Relaxed structures: amorphous As29Sb11S60

A learned potential made each cell by melting and quenching, and set its density. DFT then relaxed only the atoms.

A cell of the glass (As23S48Sb9), relaxed in r2SCAN-D3:
80
Lattice="13.0425 0 0 0 13.0425 0 0 0 13.0425" pbc="T T T"
S 4.714 12.237 0.301
S 11.076 3.204 0.384
Sb 9.655 9.568 0.504
S 3.226 3.947 0.846
As 3.587 10.546 1.197
S 1.439 7.408 1.32
As 9.411 12.885 1.355
As 9.12 3.303 1.595
As 1.11 3.957 1.55
As 12.231 7.13 1.623
S 11.718 9.302 1.832
S 6.085 2.599 1.861
S 5.152 9.125 2.074
S 8.583 10.99 2.223
S 0.984 1.836 2.413
S 9.169 5.297 2.708
S 11.332 12.854 2.671
As 4.389 3.687 2.788
As 11.843 1.944 3.03
As 6.126 0.596 3.15
S 5.353 5.698 3.073
S 1.212 11.266 3.33
S 1.248 5.024 3.567
S 3.046 12.059 3.566
S 8.124 0.578 3.884
S 8.057 8.392 3.881
As 10.752 4.878 4.252
Sb 3.549 6.851 4.319
Sb 6.112 9.824 4.266
As 2.203 3.48 4.912
S 4.922 1.327 4.999
As 0.368 11.784 5.437
S 10.288 6.697 5.504
S 11.757 10.269 5.453
As 11.74 1.803 5.574
S 9.957 3.206 5.585
As 7.911 6.998 5.675
S 5.103 8.128 5.806
S 3.464 11.584 5.754
S 10.132 11.383 6.009
S 3.231 5.108 6.122
S 1.991 10.319 6.189
As 6.619 1.588 6.438
S 0.392 3.06 6.401
S 0.106 7.324 6.689
S 6.528 3.862 6.87
S 7.934 8.407 7.48
As 10.202 8.548 7.804
Sb 11.941 5.544 7.883
S 5.322 0.815 8.144
As 1.877 7.238 8.115
As 10.605 12.002 8.168
S 8.505 12.654 8.556
S 1.489 12.999 8.787
As 8.801 1.816 8.925
As 5.764 3.999 8.976
Sb 2.096 2.347 9.143
S 10.53 6.94 9.34
S 0.972 5.644 9.415
S 1.455 9.222 9.397
S 10.442 10.111 9.405
S 4.453 6.92 9.55
As 6.461 1.779 9.841
S 7.51 5.205 9.781
Sb 4.792 9.282 10.056
S 0.005 2.608 10.428
Sb 12.758 0.145 10.53
S 9.561 1.61 11.069
S 3.55 1.942 11.133
S 6.93 8.722 11.136
Sb 3.287 12.558 11.255
Sb 6.068 6.426 11.383
As 9.956 3.804 11.542
As 1.276 8.947 11.605
As 1.138 6.544 12.208
S 3.534 8.932 12.263
S 11.912 6.723 12.42
S 1.149 12.515 12.429
S 10.264 11.694 12.556
S 8.1 4.23 12.809

A cell of the glass (As23S48Sb9), relaxed in r2SCAN-D3:
80
Lattice="13.0425 0 0 0 13.0425 0 0 0 13.0425" pbc="T T T"
S 8.691 12.948 0.006
S 5.391 1.846 0.117
S 6.888 7.791 0.074
Sb 11.81 12.391 0.129
As 7.779 10.89 0.616
As 3.949 3.523 0.742
S 1.232 11.767 0.724
As 3.948 0.337 1.081
S 11.667 1.573 1.161
S 1.339 5.231 1.613
S 2.564 2.013 1.713
S 9.311 10.183 2.107
As 7.092 4.935 2.178
S 1.244 8.645 2.177
S 6.359 11.542 2.246
S 8.77 3.438 2.519
S 4.306 7.417 2.536
Sb 3.423 9.766 2.455
As 2.096 6.778 3.048
S 9.241 0.22 3.429
Sb 7.24 1.737 3.36
S 5.443 4.159 3.413
S 7.843 6.585 3.6
As 8.144 11.317 3.731
S 0.402 1.207 4.256
Sb 12.342 3.424 4.464
S 5.074 0.06 4.675
S 3.621 9.901 4.925
S 0.073 11.125 4.934
Sb 5.909 6.729 4.982
As 3.025 12.091 5.066
As 12.008 0.025 5.506
S 12.447 7.875 5.496
S 10.421 2.573 5.704
S 7.277 2.289 5.827
S 6.791 8.955 5.777
S 9.93 10.351 5.779
As 8.936 8.325 6.032
As 12.102 9.858 6.517
As 5.468 1.188 6.593
S 0.344 4.094 6.618
Sb 1.283 7.056 6.895
As 1.852 1.238 7.214
S 10.488 5.625 7.289
S 3.049 12.301 7.308
S 7.015 5.495 7.425
S 12.808 0.435 7.647
As 8.671 0.22 7.741
S 6.504 12.62 7.84
Sb 11.306 3.351 7.874
S 1.875 9.276 7.875
S 3.75 4.773 8.245
S 9.024 8.353 8.33
S 8.368 2.397 8.746
As 8.899 6.126 8.717
As 5.326 6.29 8.794
S 0.343 6.612 9.159
S 2.004 1.828 9.378
S 9.236 12.146 9.58
Sb 4.18 2.922 9.848
As 1.164 8.622 9.906
S 12.249 9.815 10.155
S 6.307 9.929 10.373
S 6.226 5.334 10.656
S 8.715 2.158 10.766
S 3.367 11.201 10.872
As 7.726 0.118 11.008
As 11.053 8.071 10.957
S 12.245 0.624 11.141
As 7.72 8.276 11.061
S 3.753 7.81 11.581
S 2.942 3.96 11.686
S 9.488 9.494 11.791
S 11.907 4.196 12.04
As 4.768 9.849 12.028
As 2.428 12.808 12.201
Sb 0.587 5.955 12.297
As 13.035 2.273 12.54
As 5.229 6.356 12.493
S 11.928 7.621 13.001

A cell of the glass (As23S48Sb9), relaxed in r2SCAN-D3:
80
Lattice="13.0425 0 0 0 13.0425 0 0 0 13.0425" pbc="T T T"
Sb 6.563 8.76 0.05
S 12.761 11.062 0.085
S 4.136 1.399 0.197
As 8.464 1.657 0.194
As 7.652 5.335 0.342
As 3.088 7.953 0.33
S 0.096 3.356 0.456
As 0.089 8.984 0.925
S 3.384 4.734 1.039
S 7.666 12.665 0.986
S 8.692 7.094 1.278
As 9.818 12.093 1.339
S 2.107 9.235 1.948
S 10.403 4.136 2.185
As 4.893 1.421 2.314
S 6.639 4.476 2.282
S 5.266 7.681 2.349
As 12.619 3.728 2.593
As 4.695 5.476 2.76
S 0.452 5.806 2.822
As 4.704 11.975 2.822
S 2.976 2.164 3.292
Sb 0.185 12.896 3.282
S 10.433 0.309 3.396
As 7.609 7.695 3.434
S 7.879 9.78 3.427
S 2.706 11.891 3.965
As 9.52 4.597 4.244
S 12.481 10.766 4.287
S 9.634 6.901 4.414
S 5.941 12.494 4.639
As 10.388 11.524 4.849
Sb 12.731 6.309 5.128
As 2.874 0.871 5.159
S 6.398 7.012 5.243
S 1.995 8.246 5.307
S 0.631 1.015 5.415
S 11.334 4.234 5.514
As 5.516 10.426 5.626
S 1.322 5.012 6.438
As 2.922 6.601 6.661
S 10.904 12.53 6.82
As 9.809 1.495 7.009
Sb 8.035 7.12 7.083
S 3.927 11.131 7.097
As 1.29 9.349 7.18
S 7.122 10.26 7.244
S 8.128 4.611 7.437
S 12.072 8.645 7.363
S 7.718 1.027 7.749
S 4.682 3.781 7.761
S 2.249 1.854 8.287
S 5.979 6.905 8.494
S 2.306 7.823 8.513
As 6.419 4.73 8.915
S 10.937 1.817 8.955
Sb 5.268 10.252 8.988
Sb 0.848 0.036 9.218
Sb 10.974 4.318 9.302
As 4.108 2.374 9.465
As 12.25 9.057 9.578
S 10.753 10.768 9.902
Sb 8.006 12.892 9.892
S 2.25 11.188 10.075
S 5.639 12.404 10.111
S 0.15 4.611 10.35
S 10.726 7.62 10.451
S 7.714 9.399 10.828
S 3.338 3.93 10.981
S 7.586 1.913 11.216
S 0.789 0.926 11.475
As 9.828 9.465 11.524
S 10.195 4.126 11.63
S 6.145 6.472 12.185
S 1.104 8 12.196
S 4.315 9.494 12.245
As 12.175 5.073 12.32
Sb 1.935 12.005 12.385
As 4.751 3.582 12.699
S 10.475 0.598 12.899

A cell of the glass (As23S48Sb9), relaxed in r2SCAN-D3:
80
Lattice="13.0425 0 0 0 13.0425 0 0 0 13.0425" pbc="T T T"
As 11.447 2.404 0.1
S 11.347 9.11 0.056
As 1.172 6.299 0.202
S 6.569 2.512 0.744
S 1.471 11.316 0.712
S 6.056 9.979 0.915
As 4.81 5.196 0.971
S 12.358 5.685 1.305
As 7.722 12.554 1.577
As 3.091 12.543 1.79
S 2.084 1.529 1.884
As 7.879 8.981 1.862
S 9.187 10.831 2.024
S 6.591 5.883 2.179
Sb 7.96 3.797 2.307
As 0.016 0.738 2.43
As 2.473 8.735 2.588
S 9.123 0.996 2.667
S 0.264 8.996 3.044
S 6.29 12.574 3.349
S 12.346 2.595 3.53
S 2.911 6.693 3.5
S 7.248 8.869 4.098
S 6.579 2.914 4.325
S 10.479 8.034 4.288
S 3.631 9.746 4.297
S 0.404 12.623 4.39
As 7.722 0.885 4.503
S 12.979 6.068 5.144
As 12.606 8.359 5.1
As 9.1 9.664 5.107
S 9.439 4.897 5.185
As 3.976 7.693 5.212
As 12.745 1.475 5.487
S 10.569 0.891 5.874
S 2.947 4.603 5.888
S 2.913 1.241 6.161
Sb 7.355 4.629 6.438
S 2.349 7.924 6.838
As 10.595 5.837 6.909
As 1.415 5.871 6.965
S 8.569 8.673 7.143
Sb 3.493 12.136 7.148
S 7.103 12.18 7.097
Sb 10.916 12.157 7.51
S 7.954 2.576 7.67
Sb 3.827 3.008 7.652
Sb 6.394 9.701 7.66
S 11.432 3.923 7.816
S 1.283 11.276 7.942
S 0.113 12.93 8.34
S 8.776 5.706 8.462
As 9.512 3.589 9.024
S 1.969 3.293 9.211
S 4.179 0.15 9.278
Sb 6.653 12.988 9.342
S 9.951 0.342 9.432
S 5.637 5.688 9.365
S 5.172 7.617 9.388
S 11.056 9.453 9.799
S 6.888 10.55 9.961
As 3.054 4.634 10.734
As 11.584 0.004 11.002
S 11.539 5.903 10.951
As 0.4 7.014 10.957
S 3.429 9.767 11.127
S 12.52 2.053 11.162
S 4.558 2.984 11.241
As 12.73 9.392 11.337
S 8.113 7.793 11.698
Sb 9.445 9.865 11.683
Sb 5.703 8.657 11.778
As 2.616 11.734 11.776
As 6.197 4.171 12.244
S 1.655 4.203 12.531
S 9.725 3.859 12.715
S 10.196 0.55 12.761
S 4.305 12.753 12.903
As 10.569 6.025 13.011
S 4.181 7.059 12.973

A cell of the glass (As24S48Sb8), relaxed in r2SCAN-D3:
80
Lattice="13.0308 0 0 0 13.0308 0 0 0 13.0308" pbc="T T T"
As 9.25 0.988 0.045
As 9.558 7.081 0.14
S 4.92 4.858 0.297
Sb 2.382 5.083 0.338
S 11.977 11.874 0.408
S 4.034 8.162 0.556
As 12.906 0.965 0.664
S 7.334 2.226 0.763
As 4.416 10.266 1.283
S 4.043 1.434 1.428
As 6.018 0.411 1.462
Sb 6.171 7.343 1.569
S 10.164 4.005 1.822
S 6.487 9.817 2.009
S 9.802 0.487 2.164
S 9.279 7.687 2.418
S 12.474 8.645 2.383
As 10.402 9.648 2.369
S 1.007 0.691 2.696
As 8.883 2.623 2.737
S 2.4 4.196 2.698
As 0.666 10.49 2.833
As 4.355 3.079 3.001
Sb 2.197 7.187 3.613
S 6.45 0.413 3.708
S 0.049 1.658 4.203
S 2.185 9.612 4.261
As 4.316 12.978 4.351
S 7.77 5.236 4.714
Sb 10.245 5.358 4.664
S 4.411 6.917 4.702
S 12.45 11.225 4.767
As 11.34 0.314 4.893
S 3.585 2.021 4.859
As 10.577 9.774 4.894
S 9.007 11.339 5.096
As 5.074 9.035 5.244
S 0.748 6.218 5.351
S 9.997 3.039 5.721
S 7.152 8.351 5.803
As 7.74 3.336 5.993
S 5.106 12.484 6.43
S 10.77 6.556 6.747
S 11.903 0.157 7.085
Sb 7.766 10.39 7.057
As 3.39 11.261 7.333
S 4.198 3.959 7.438
S 4.288 9.166 7.414
Sb 1.877 6.522 7.482
As 0.059 2.995 7.885
As 5.759 5.436 7.884
As 10.122 1.126 8.133
S 7.718 4.147 8.13
As 9.07 7.11 8.11
S 0.537 8.543 8.136
S 9.713 9.324 8.078
S 1.769 1.793 8.805
S 0.363 5.051 8.839
S 11.391 2.532 9.384
S 3.951 11.861 9.444
S 9.877 12.401 9.594
Sb 2.983 3.68 9.797
S 5.394 5.954 10.079
S 10.084 6.483 10.103
As 1.441 8.792 10.186
S 7.05 10.098 10.207
S 0.411 10.811 10.397
Sb 7.543 12.51 10.365
As 11.256 8.376 10.528
As 4.805 10.044 10.54
S 4.955 2.413 10.677
As 6.065 4.208 11.415
S 0.098 7.484 11.48
S 1.515 3.243 12.223
S 4.545 11.43 12.315
S 1.614 0.253 12.446
S 10.17 9.115 12.393
S 7.422 7.119 12.49
As 0.928 11.132 12.578
S 8.295 12.064 12.669

A cell of the glass (As23S48Sb9), relaxed in r2SCAN-D3:
80
Lattice="13.0425 0 0 0 13.0425 0 0 0 13.0425" pbc="T T T"
Sb 3.691 3.016 0.001
Sb 11.582 3.877 0.333
S 4.809 5.166 0.49
S 6.758 8.084 0.594
S 9.691 10.52 0.707
S 3.197 8.601 0.993
S 3.479 12.585 1.72
S 6.869 12.363 1.91
S 12.877 12.198 2.143
S 12.78 8.895 2.225
S 9.987 1.342 2.266
Sb 8.248 10.425 2.632
S 7.166 3.088 2.852
S 0.703 2.645 3.004
As 9.518 5.078 2.959
As 5.073 11.823 3.15
As 12.411 6.978 3.336
S 7.305 5.063 3.368
As 11.336 0.045 3.546
S 10.086 7.124 3.633
S 5.139 8.072 3.63
Sb 1.856 12.842 3.6
Sb 3.038 6.896 3.982
As 8.758 1.982 4.143
As 12.971 10.019 4.196
S 9.935 11.415 4.155
S 2.134 10.428 4.35
S 4.788 0.656 4.456
S 3.976 4.703 4.5
S 9.865 3.769 4.881
As 0.394 2.854 5.094
S 12.934 7.953 5.294
As 5.952 8.696 5.649
S 0.446 4.991 5.768
S 7.669 7.238 5.826
As 11.534 1.491 6.222
S 2.136 2.173 6.308
S 2.839 7.65 6.406
As 9.299 8.703 6.385
As 5.683 13.019 6.435
Sb 2.769 4.583 6.629
S 12.845 12.763 6.755
S 6.351 2.112 6.922
S 4.754 7.4 7.085
S 9.003 13.024 7.074
S 3.727 12.921 7.566
As 10.538 6.986 7.805
S 7.99 9.742 7.897
S 11.843 2.491 8.209
As 8.046 1.637 8.334
As 9.588 11.27 8.356
S 11.917 8.566 8.701
As 0.257 0.779 8.751
As 4.117 11.355 9.159
S 8.901 6.912 9.364
S 1.87 11.161 9.416
S 1.597 6.004 9.466
S 6.877 0.288 9.717
S 11.861 12.422 9.896
As 9.184 4.946 10.449
Sb 12.585 6.964 10.437
As 1.234 3.958 10.471
S 3.401 3.426 10.611
As 8.537 12.082 10.577
S 6.959 5.021 10.839
S 4.315 8.64 11.023
S 7.142 10.379 10.969
S 4.209 12.461 11.188
S 11.067 2.396 11.521
As 2.146 11.689 11.651
S 0.723 8.574 11.849
S 1.252 0.755 11.972
As 2.686 7.438 12.136
Sb 11.913 0.186 12.209
Sb 8.616 8.851 12.261
S 9.995 5.599 12.54
S 5.942 2.153 12.628
S 0.816 4.677 12.62
As 6.805 4.227 12.983
As 5.001 9.535 12.995
